Relaxed crystal structures

CaNb2O4 (Pbcm), relaxed in r2SCAN+rVV10:
{"group": "Pbcm", "cell": {"a": 5.048, "b": 11.848, "c": 5.831}, "sites": [["Ca", "4d", 0.1911, 0.0038, 0.25], ["Nb", "4c", 0.3444, 0.25, 0], ["Nb", "4d", 0.1592, 0.7463, 0.25], ["O", "4d", 0.4861, 0.8569, 0.25], ["O", "4d", 0.493, 0.6395, 0.25], ["O", "8e", 0.0078, 0.1374, 0.5046]]}
